Relaxed structures: WNi2

Biaxial strain was applied to WNi2 in the (001) plane. Positive strain is tensile. Indices refer to the conventional cell of the ordered crystal (Immm). On the cubic axes of the simpler crystal in which Ni and W aren't told apart, (001) is of the type {110}. The atoms and the rest of the lattice relaxed, so that the only stress is the imposed one.

WNi2 (Immm), -2% biaxial strain in the (001) plane, relaxed in r2SCAN:
{"group": "Immm", "cell": {"a": 2.58, "b": 3.534, "c": 7.776}, "sites": [["Ni", "4i", 0, 0, 0.3298], ["W", "2a", 0, 0, 0]]}

WNi2 (Immm), -2% biaxial strain in the (001) plane, relaxed in PBEsol:
{"group": "Immm", "cell": {"a": 2.573, "b": 3.524, "c": 7.757}, "sites": [["Ni", "4i", 0, 0, 0.3298], ["W", "2a", 0, 0, 0]]}

WNi2 (Immm), -2% biaxial strain in the (001) plane, relaxed in r2SCAN+rVV10:
{"group": "Immm", "cell": {"a": 2.573, "b": 3.523, "c": 7.755}, "sites": [["Ni", "4i", 0, 0, 0.3296], ["W", "2a", 0, 0, 0]]}

WNi2 (Immm), -2% biaxial strain in the (001) plane, relaxed in HSE06:
{"group": "Immm", "cell": {"a": 2.588, "b": 3.507, "c": 7.746}, "sites": [["Ni", "4i", 0, 0, 0.3301], ["W", "2a", 0, 0, 0]]}

WNi2 (Immm), -1% biaxial strain in the (001) plane, relaxed in r2SCAN:
{"group": "Immm", "cell": {"a": 2.606, "b": 3.57, "c": 7.71}, "sites": [["Ni", "4i", 0, 0, 0.3303], ["W", "2a", 0, 0, 0]]}

WNi2 (Immm), -1% biaxial strain in the (001) plane, relaxed in PBEsol:
{"group": "Immm", "cell": {"a": 2.599, "b": 3.56, "c": 7.69}, "sites": [["Ni", "4i", 0, 0, 0.3305], ["W", "2a", 0, 0, 0]]}

WNi2 (Immm), -1% biaxial strain in the (001) plane, relaxed in r2SCAN+rVV10:
{"group": "Immm", "cell": {"a": 2.599, "b": 3.559, "c": 7.689}, "sites": [["Ni", "4i", 0, 0, 0.3302], ["W", "2a", 0, 0, 0]]}

WNi2 (Immm), -1% biaxial strain in the (001) plane, relaxed in HSE06:
{"group": "Immm", "cell": {"a": 2.615, "b": 3.543, "c": 7.683}, "sites": [["Ni", "4i", 0, 0, 0.3305], ["W", "2a", 0, 0, 0]]}

WNi2 (Immm), +1% biaxial strain in the (001) plane, relaxed in r2SCAN:
{"group": "Immm", "cell": {"a": 2.659, "b": 3.642, "c": 7.601}, "sites": [["Ni", "4i", 0, 0, 0.3311], ["W", "2a", 0, 0, 0]]}

WNi2 (Immm), +1% biaxial strain in the (001) plane, relaxed in PBEsol:
{"group": "Immm", "cell": {"a": 2.651, "b": 3.632, "c": 7.581}, "sites": [["Ni", "4i", 0, 0, 0.3314], ["W", "2a", 0, 0, 0]]}

WNi2 (Immm), +1% biaxial strain in the (001) plane, relaxed in r2SCAN+rVV10:
{"group": "Immm", "cell": {"a": 2.651, "b": 3.631, "c": 7.581}, "sites": [["Ni", "4i", 0, 0, 0.331], ["W", "2a", 0, 0, 0]]}

WNi2 (Immm), +1% biaxial strain in the (001) plane, relaxed in HSE06:
{"group": "Immm", "cell": {"a": 2.668, "b": 3.615, "c": 7.579}, "sites": [["Ni", "4i", 0, 0, 0.3309], ["W", "2a", 0, 0, 0]]}

WNi2 (Immm), +2% biaxial strain in the (001) plane, relaxed in r2SCAN:
{"group": "Immm", "cell": {"a": 2.685, "b": 3.678, "c": 7.555}, "sites": [["Ni", "4i", 0, 0, 0.3313], ["W", "2a", 0, 0, 0]]}

WNi2 (Immm), +2% biaxial strain in the (001) plane, relaxed in PBEsol:
{"group": "Immm", "cell": {"a": 2.678, "b": 3.668, "c": 7.534}, "sites": [["Ni", "4i", 0, 0, 0.3317], ["W", "2a", 0, 0, 0]]}

WNi2 (Immm), +2% biaxial strain in the (001) plane, relaxed in r2SCAN+rVV10:
{"group": "Immm", "cell": {"a": 2.678, "b": 3.667, "c": 7.534}, "sites": [["Ni", "4i", 0, 0, 0.3312], ["W", "2a", 0, 0, 0]]}

WNi2 (Immm), +2% biaxial strain in the (001) plane, relaxed in HSE06:
{"group": "Immm", "cell": {"a": 2.694, "b": 3.651, "c": 7.534}, "sites": [["Ni", "4i", 0, 0, 0.331], ["W", "2a", 0, 0, 0]]}

WNi2 (Immm), +2% biaxial strain in the (001) plane, other dimensions held, relaxed in r2SCAN:
{"group": "Immm", "cell": {"a": 2.685, "b": 3.678, "c": 7.652}, "sites": [["Ni", "4i", 0, 0, 0.3313], ["W", "2a", 0, 0, 0]]}

WNi2 (Immm), +2% biaxial strain in the (001) plane, other dimensions held, relaxed in PBEsol:
{"group": "Immm", "cell": {"a": 2.678, "b": 3.668, "c": 7.632}, "sites": [["Ni", "4i", 0, 0, 0.3317], ["W", "2a", 0, 0, 0]]}

WNi2 (Immm), +2% biaxial strain in the (001) plane, other dimensions held, relaxed in r2SCAN+rVV10:
{"group": "Immm", "cell": {"a": 2.678, "b": 3.667, "c": 7.632}, "sites": [["Ni", "4i", 0, 0, 0.3312], ["W", "2a", 0, 0, 0]]}

WNi2 (Immm), +2% biaxial strain in the (001) plane, other dimensions held, relaxed in HSE06:
{"group": "Immm", "cell": {"a": 2.694, "b": 3.651, "c": 7.627}, "sites": [["Ni", "4i", 0, 0, 0.3311], ["W", "2a", 0, 0, 0]]}
